Relaxed structures from a DFT study of one Sc atom on free-standing graphene with a trivacancy

They can include metastable forms and reference structures, such as a clean host or a free molecule. Learned potentials proposed many of the starting structures, and made any amorphous part.

A slab (C69Sc, net moment 1 μB), relaxed in r2SCAN+rVV10:
70
Lattice="14.7285 0 0 -7.3642 12.7552 0 0 0 14" pbc="T T F"
C -1.234 3.705 6.648
C 1.218 3.704 6.642
C -0.008 4.411 6.632
C -0.01 1.588 6.664
C -1.215 2.293 6.679
C 1.196 2.29 6.667
C 3.667 2.262 6.732
C 6.128 2.266 6.734
C 8.584 2.267 6.738
C 11.044 2.265 6.739
C 3.67 3.684 6.681
C 6.128 3.68 6.694
C 8.584 3.681 6.697
C 11.042 3.687 6.687
C -2.464 4.405 6.664
C 2.448 4.404 6.656
C 4.897 4.388 6.675
C 7.357 4.387 6.681
C 9.815 4.39 6.681
C -2.462 5.817 6.67
C -0.007 5.828 6.651
C 2.448 5.816 6.66
C 4.9 5.807 6.666
C 7.357 5.806 6.669
C 9.814 5.807 6.677
C -3.689 6.518 6.688
C -1.233 6.53 6.676
C 1.22 6.53 6.669
C 3.675 6.517 6.673
C 6.13 6.511 6.67
C 8.585 6.511 6.682
C -3.684 7.933 6.731
C -1.233 7.946 6.723
C 1.221 7.947 6.713
C 3.672 7.933 6.709
C 6.129 7.931 6.701
C 8.588 7.929 6.722
C 4.896 8.63 6.729
C 7.359 8.625 6.737
C -0.006 8.654 6.741
C 2.45 8.65 6.738
C 4.887 0.145 6.8
C 7.357 0.144 6.788
C 9.826 0.147 6.809
C 2.431 1.545 6.751
C 4.893 1.558 6.76
C 7.356 1.562 6.756
C 9.818 1.559 6.769
C 12.277 1.552 6.772
C -4.909 8.63 6.76
C -2.462 8.649 6.758
C -4.906 10.048 6.849
C -2.465 10.07 6.807
C -0.006 10.074 6.78
C 2.454 10.072 6.792
C 4.896 10.05 6.8
C 7.36 10.068 6.813
C 6.101 10.71 6.85
C -1.232 10.779 6.8
C 1.22 10.78 6.797
C 3.671 10.774 6.835
C -3.725 12.199 6.847
C -1.24 12.193 6.801
C 1.226 12.194 6.801
C 2.426 0.146 6.856
C 12.288 0.155 6.909
C -6.109 10.709 6.934
C -3.682 10.77 6.854
C 3.711 12.204 6.864
Sc 7.343 12.327 7.368

A slab (C69Sc, net moment 1 μB), relaxed in r2SCAN+rVV10:
70
Lattice="14.7285 0 0 -7.3642 12.7552 0 0 0 14" pbc="T T F"
C -1.226 3.704 6.647
C -0.001 4.411 6.636
C 0.001 1.588 6.663
C -1.205 2.291 6.669
C 1.206 2.293 6.684
C 11.053 2.263 6.741
C 1.225 3.706 6.655
C 3.678 3.687 6.703
C 6.136 3.681 6.72
C 8.591 3.681 6.715
C 11.049 3.685 6.694
C -2.457 4.404 6.665
C 2.455 4.406 6.673
C 4.904 4.391 6.699
C 7.363 4.387 6.703
C 9.822 4.39 6.692
C -2.457 5.816 6.667
C -0.002 5.829 6.653
C 2.454 5.817 6.674
C 4.906 5.808 6.688
C 7.363 5.806 6.685
C 9.82 5.807 6.681
C -3.683 6.518 6.683
C -1.229 6.531 6.671
C 1.225 6.531 6.675
C 3.68 6.518 6.69
C 6.135 6.511 6.69
C 8.59 6.512 6.683
C -3.68 7.934 6.714
C -1.229 7.948 6.712
C 1.225 7.947 6.717
C 3.676 7.933 6.726
C 6.132 7.93 6.72
C 8.591 7.931 6.706
C -4.905 8.631 6.732
C 2.453 8.649 6.749
C 7.361 8.626 6.735
C -2.458 8.651 6.74
C -0.002 8.655 6.736
C 4.893 0.147 6.819
C 7.363 0.145 6.799
C 9.832 0.146 6.804
C 12.288 1.546 6.753
C 2.442 1.552 6.78
C 4.902 1.56 6.786
C 7.363 1.563 6.774
C 9.826 1.558 6.772
C 3.675 2.266 6.754
C 6.135 2.268 6.759
C 8.592 2.267 6.753
C 4.9 8.63 6.751
C 4.898 10.049 6.834
C -4.904 10.051 6.8
C -2.462 10.073 6.794
C -0.002 10.075 6.777
C 2.457 10.071 6.797
C 7.36 10.069 6.805
C -6.109 10.712 6.847
C -3.679 10.774 6.838
C -1.228 10.781 6.799
C 1.224 10.78 6.796
C 3.673 10.771 6.843
C -1.235 12.195 6.809
C 1.231 12.194 6.804
C 3.717 12.2 6.844
C 12.294 0.147 6.857
C 2.431 0.154 6.914
C 6.1 10.709 6.916
C -3.72 12.204 6.87
Sc 7.372 12.326 7.364
